Relaxed structures: Fm-3m MgS(100) on Fd-3m Ge(100)

5 cells of MgS(100) on 4 of Ge(100), with [031] along [011]; the film is strained by −2.3% and −2.3% in the plane and +1.6% along its normal. The learned potential PET-MAD placed the film on the substrate, for up to three pairs of terminations. DFT then relaxed up to 6 Å on each side of the interface, with the rest of the substrate held and the rest of the film rigid, and the same atoms of each slab alone.

The strained slab of Fm-3m MgS(100) alone (35 Mg and 35 S atoms), relaxed in r2SCAN+rVV10:
70
Lattice="8.0016 0 0 0 8.0016 0 0 0 30.24" pbc="T T F"
S 3.595 0.787 7.148
S 6.795 2.388 7.148
S 1.994 3.988 7.148
S 5.195 5.588 7.148
S 0.394 7.189 7.148
Mg 1.194 1.587 7.346
Mg 4.395 3.188 7.346
Mg 7.595 4.788 7.346
Mg 2.794 6.388 7.346
Mg 5.995 7.989 7.346
Mg 3.595 0.788 9.807
Mg 6.795 2.388 9.807
Mg 1.994 3.988 9.807
Mg 5.195 5.589 9.807
Mg 0.394 7.189 9.807
S 1.194 1.588 9.875
S 4.395 3.188 9.875
S 7.596 4.789 9.875
S 2.795 6.389 9.875
S 5.995 7.989 9.875
S 3.595 0.789 12.487
Mg 1.195 1.589 12.487
S 6.796 2.39 12.487
Mg 4.395 3.19 12.487
S 1.995 3.99 12.487
Mg 7.596 4.79 12.487
S 5.196 5.59 12.487
Mg 2.795 6.39 12.487
S 0.395 7.191 12.487
Mg 5.996 7.991 12.487
Mg 3.595 0.789 15.12
S 1.195 1.589 15.12
Mg 6.796 2.39 15.12
S 4.395 3.19 15.12
Mg 1.995 3.99 15.12
S 7.596 4.79 15.12
Mg 5.196 5.59 15.12
S 2.795 6.39 15.12
Mg 0.395 7.191 15.12
S 5.996 7.991 15.12
S 3.595 0.789 17.752
Mg 1.195 1.589 17.752
S 6.796 2.39 17.752
Mg 4.395 3.19 17.752
S 1.995 3.99 17.752
Mg 7.596 4.79 17.752
S 5.196 5.59 17.752
Mg 2.795 6.39 17.752
S 0.395 7.191 17.752
Mg 5.996 7.991 17.752
Mg 3.595 0.787 20.439
S 1.194 1.586 20.35
Mg 6.795 2.387 20.439
S 4.395 3.187 20.35
Mg 1.994 3.987 20.439
S 7.596 4.787 20.35
Mg 5.195 5.588 20.439
S 2.795 6.387 20.35
Mg 0.394 7.188 20.439
S 5.995 7.987 20.35
Mg 1.193 1.586 22.884
Mg 4.394 3.187 22.884
Mg 7.594 4.787 22.884
Mg 2.793 6.387 22.884
Mg 5.994 7.987 22.884
S 3.595 0.785 23.081
S 6.795 2.385 23.081
S 1.994 3.985 23.081
S 5.195 5.586 23.081
S 0.394 7.186 23.081
